Relaxed structures from a DFT study of an α-In2Se3-type monolayer of In2S3; at -4% biaxial strain

They can include metastable forms, forms that only their symmetry keeps from distorting, and reference structures, such as a clean host or a free molecule. Many lattices were held, and may come from another functional.

A free-standing sheet (2 In and 3 S atoms), relaxed in r2SCAN+rVV10:
5
Lattice="3.2171 -1.8574 0 3.2171 1.8574 0 0 0 21" pbc="T T F"
S 5.147 0 7.43
In 0.858 0 8.699
S 3.003 0 10.5
In 5.147 0 12.301
S 0.858 0 13.57

A free-standing sheet (2 In and 3 S atoms), relaxed in r2SCAN+rVV10:
5
Lattice="3.2171 -1.8574 0 3.2171 1.8574 0 0 0 21" pbc="T T F"
S 3.217 1.857 7.222
In 2.144 -0.001 8.461
S 2.145 0 10.838
In 4.29 0.001 12.511
S 3.217 -1.857 13.79

A free-standing sheet (2 In and 3 S atoms), relaxed in r2SCAN+rVV10:
5
Lattice="3.2171 -1.8574 0 3.2171 1.8574 0 0 0 21" pbc="T T F"
S 5.192 0 7.414
In 0.896 0 8.681
S 2.785 0 10.5
In 5.224 0 12.318
S 0.917 0 13.588

A free-standing sheet (2 In and 3 S atoms), relaxed in r2SCAN+rVV10:
5
Lattice="3.2171 -1.8574 0 3.2171 1.8574 0 0 0 21" pbc="T T F"
S 2.574 0 7.216
In 4.718 0 8.455
S 4.718 0 10.832
In 2.574 0 12.505
S 0.429 0 13.784

A free-standing sheet (2 In and 3 S atoms), relaxed in r2SCAN+rVV10:
5
Lattice="3.2171 -1.8574 0 3.2171 1.8574 0 0 0 21" pbc="T T F"
S 5.188 -0.033 7.413
In 0.897 -0.047 8.681
S 2.812 0.11 10.5
In 5.208 -0.01 12.319
S 0.907 -0.019 13.587

A free-standing sheet (2 In and 3 S atoms), relaxed in r2SCAN+rVV10 while held at one point of the path of reversal:
5
Lattice="3.2171 -1.8574 0 3.2171 1.8574 0 0 0 21" pbc="T T F"
S 5.181 -0.051 7.418
In 0.898 -0.065 8.687
S 2.885 0.176 10.506
In 5.169 -0.027 12.322
S 0.881 -0.033 13.59

A free-standing sheet (2 In and 3 S atoms), relaxed in r2SCAN+rVV10 while held at one point of the path of reversal:
5
Lattice="3.2171 -1.8574 0 3.2171 1.8574 0 0 0 21" pbc="T T F"
S 5.139 -0.043 7.42
In 0.844 -0.035 8.688
S 3.157 0.129 10.503
In 5.082 -0.033 12.321
S 0.79 -0.018 13.59

A free-standing sheet (2 In and 3 S atoms), relaxed in r2SCAN+rVV10:
5
Lattice="3.2171 -1.8574 0 3.2171 1.8574 0 0 0 21" pbc="T T F"
S 4.718 0.743 7.216
In 3.646 -1.114 8.495
S 2.574 0.743 10.168
In 2.574 0.743 12.545
S 4.718 0.743 13.784

A free-standing sheet (2 In and 3 S atoms), relaxed in r2SCAN:
5
Lattice="3.233 -1.8666 0 3.233 1.8666 0 0 0 21" pbc="T T F"
S 5.173 0 7.436
In 0.862 0 8.696
S 3.017 0 10.5
In 5.173 0 12.304
S 0.862 0 13.564

A free-standing sheet (2 In and 3 S atoms), relaxed in r2SCAN:
5
Lattice="3.233 -1.8666 0 3.233 1.8666 0 0 0 21" pbc="T T F"
S 0.003 -0.001 7.229
In 2.159 -0.001 8.458
S 2.154 0 10.838
In 4.308 0.001 12.513
S 6.463 0.001 13.783

A free-standing sheet (2 In and 3 S atoms), relaxed in r2SCAN:
5
Lattice="3.233 -1.8666 0 3.233 1.8666 0 0 0 21" pbc="T T F"
S 5.228 0 7.413
In 0.907 0 8.67
S 2.758 0 10.501
In 5.264 0 12.328
S 0.93 0 13.589

A free-standing sheet (2 In and 3 S atoms), relaxed in r2SCAN:
5
Lattice="3.233 -1.8666 0 3.233 1.8666 0 0 0 21" pbc="T T F"
S 2.586 0 7.223
In 4.742 0 8.452
S 4.742 0 10.832
In 2.586 0 12.507
S 0.431 0 13.776

A free-standing sheet (2 In and 3 S atoms), relaxed in r2SCAN:
5
Lattice="3.233 -1.8666 0 3.233 1.8666 0 0 0 21" pbc="T T F"
S 5.221 -0.039 7.411
In 0.908 -0.058 8.671
S 2.791 0.131 10.5
In 5.246 -0.011 12.329
S 0.921 -0.022 13.589

A free-standing sheet (2 In and 3 S atoms), relaxed in r2SCAN while held at one point of the path of reversal:
5
Lattice="3.233 -1.8666 0 3.233 1.8666 0 0 0 21" pbc="T T F"
S 5.214 -0.056 7.417
In 0.911 -0.077 8.678
S 2.859 0.198 10.505
In 5.207 -0.027 12.333
S 0.896 -0.037 13.591

A free-standing sheet (2 In and 3 S atoms), relaxed in r2SCAN while held at one point of the path of reversal:
5
Lattice="3.233 -1.8666 0 3.233 1.8666 0 0 0 21" pbc="T T F"
S 5.163 -0.054 7.419
In 0.845 -0.042 8.677
S 3.205 0.158 10.503
In 5.093 -0.042 12.332
S 0.78 -0.02 13.592

A free-standing sheet (2 In and 3 S atoms), relaxed in r2SCAN:
5
Lattice="3.233 -1.8666 0 3.233 1.8666 0 0 0 21" pbc="T T F"
S 4.742 0.747 7.223
In 3.664 -1.12 8.494
S 2.586 0.747 10.168
In 2.586 0.747 12.548
S 4.742 0.747 13.777

A free-standing sheet (2 In and 3 S atoms), relaxed in PBEsol:
5
Lattice="3.2098 -1.8532 0 3.2098 1.8532 0 0 0 21" pbc="T T F"
S 5.136 0 7.437
In 0.856 0 8.713
S 2.996 0 10.5
In 5.136 0 12.287
S 0.856 0 13.563

A free-standing sheet (2 In and 3 S atoms), relaxed in PBEsol:
5
Lattice="3.2098 -1.8532 0 3.2098 1.8532 0 0 0 21" pbc="T T F"
S 3.21 1.853 7.224
In 2.14 0 8.471
S 2.14 0 10.851
In 4.28 0.001 12.502
S 3.21 -1.853 13.789

A free-standing sheet (2 In and 3 S atoms), relaxed in PBEsol:
5
Lattice="3.2098 -1.8532 0 3.2098 1.8532 0 0 0 21" pbc="T T F"
S 5.18 0 7.418
In 0.891 0 8.692
S 2.768 0 10.499
In 5.219 0 12.307
S 0.921 0 13.583

A free-standing sheet (2 In and 3 S atoms), relaxed in PBEsol:
5
Lattice="3.2098 -1.8532 0 3.2098 1.8532 0 0 0 21" pbc="T T F"
S 2.568 0 7.218
In 4.708 0 8.465
S 4.708 0 10.845
In 2.568 0 12.496
S 0.428 0 13.782

A free-standing sheet (2 In and 3 S atoms), relaxed in PBEsol:
5
Lattice="3.2098 -1.8532 0 3.2098 1.8532 0 0 0 21" pbc="T T F"
S 5.178 -0.037 7.417
In 0.895 -0.052 8.692
S 2.797 0.115 10.5
In 5.2 -0.007 12.308
S 0.909 -0.018 13.583

A free-standing sheet (2 In and 3 S atoms), relaxed in PBEsol while held at one point of the path of reversal:
5
Lattice="3.2098 -1.8532 0 3.2098 1.8532 0 0 0 21" pbc="T T F"
S 5.17 -0.054 7.422
In 0.897 -0.07 8.699
S 2.868 0.182 10.505
In 5.16 -0.025 12.311
S 0.883 -0.034 13.585

A free-standing sheet (2 In and 3 S atoms), relaxed in PBEsol while held at one point of the path of reversal:
5
Lattice="3.2098 -1.8532 0 3.2098 1.8532 0 0 0 21" pbc="T T F"
S 5.128 -0.045 7.425
In 0.843 -0.034 8.699
S 3.158 0.136 10.503
In 5.067 -0.037 12.31
S 0.783 -0.02 13.586

A free-standing sheet (2 In and 3 S atoms), relaxed in PBEsol:
5
Lattice="3.2098 -1.8532 0 3.2098 1.8532 0 0 0 21" pbc="T T F"
S 4.708 0.741 7.218
In 3.638 -1.112 8.504
S 2.568 0.741 10.155
In 2.568 0.741 12.535
S 4.708 0.741 13.782

A free-standing sheet (2 In and 3 S atoms), relaxed in LDA:
5
Lattice="3.1802 -1.8361 0 3.1802 1.8361 0 0 0 21" pbc="T T F"
S 5.088 0 7.453
In 0.848 0 8.728
S 2.968 0 10.5
In 5.088 0 12.272
S 0.848 0 13.547

A free-standing sheet (2 In and 3 S atoms), relaxed in LDA:
5
Lattice="3.1802 -1.8361 0 3.1802 1.8361 0 0 0 21" pbc="T T F"
S 0.001 -0.001 7.239
In 2.122 -0.001 8.484
S 2.12 0 10.849
In 4.239 0.001 12.488
S 3.179 -1.835 13.773

A free-standing sheet (2 In and 3 S atoms), relaxed in LDA:
5
Lattice="3.1802 -1.8361 0 3.1802 1.8361 0 0 0 21" pbc="T T F"
S 5.128 0 7.438
In 0.88 0 8.711
S 2.765 0 10.499
In 5.162 0 12.289
S 0.906 0 13.563

A free-standing sheet (2 In and 3 S atoms), relaxed in LDA:
5
Lattice="3.1802 -1.8361 0 3.1802 1.8361 0 0 0 21" pbc="T T F"
S 2.544 0 7.234
In 4.664 0 8.478
S 4.664 0 10.843
In 2.544 0 12.482
S 0.424 0 13.766

A free-standing sheet (2 In and 3 S atoms), relaxed in LDA:
5
Lattice="3.1802 -1.8361 0 3.1802 1.8361 0 0 0 21" pbc="T T F"
S 5.127 -0.033 7.437
In 0.883 -0.046 8.711
S 2.79 0.103 10.5
In 5.145 -0.008 12.289
S 0.896 -0.016 13.563

A free-standing sheet (2 In and 3 S atoms), relaxed in LDA while held at one point of the path of reversal:
5
Lattice="3.1802 -1.8361 0 3.1802 1.8361 0 0 0 21" pbc="T T F"
S 5.119 -0.05 7.442
In 0.885 -0.062 8.716
S 2.864 0.17 10.506
In 5.105 -0.026 12.293
S 0.868 -0.032 13.566

A free-standing sheet (2 In and 3 S atoms), relaxed in LDA while held at one point of the path of reversal:
5
Lattice="3.1802 -1.8361 0 3.1802 1.8361 0 0 0 21" pbc="T T F"
S 5.081 -0.039 7.444
In 0.836 -0.031 8.717
S 3.112 0.12 10.503
In 5.028 -0.032 12.292
S 0.784 -0.018 13.566

A free-standing sheet (2 In and 3 S atoms), relaxed in LDA:
5
Lattice="3.1802 -1.8361 0 3.1802 1.8361 0 0 0 21" pbc="T T F"
S 4.664 0.734 7.233
In 3.604 -1.102 8.518
S 2.544 0.734 10.157
In 2.544 0.734 12.522
S 4.664 0.734 13.767
